Relaxed surfaces of UCaO4 (R-3m)

Miller indices refer to the conventional cell with roughly a = 3.9 Å, c = 17.6 Å. A slab's termination, or an adsorbate's site, needn't be the most stable one. Unless it was free, the lattice is the bulk crystal's, which may come from another functional.

A (01-12) slab (5 Ca, 20 O and 5 U atoms), relaxed in r2SCAN:
30
Lattice="3.8739 0 0 0 6.2838 0 0 0 29.6795" pbc="T T F"
O 0 5.908 7.695
O 1.937 3.343 7.815
Ca 0 1.938 8.578
U 1.937 5.109 8.581
O 1.937 0.671 9.26
O 0 4.18 9.457
O 1.937 4.798 10.844
O 0 2.047 10.996
Ca 1.937 0.754 11.712
U 0 3.894 11.702
O 0 5.732 12.41
O 1.937 3.009 12.559
O 0 3.584 13.978
O 1.937 0.864 14.143
U 1.937 2.701 14.84
Ca 0 5.843 14.84
O 1.937 4.539 15.537
O 0 1.819 15.701
O 1.937 2.394 17.121
O 0 5.955 17.269
U 0 1.509 17.977
Ca 1.937 4.649 17.967
O 0 3.355 18.684
O 1.937 0.605 18.835
O 0 1.223 20.223
O 1.937 4.732 20.419
U 1.937 0.294 21.099
Ca 0 3.465 21.101
O 1.937 2.06 21.864
O 0 5.779 21.985
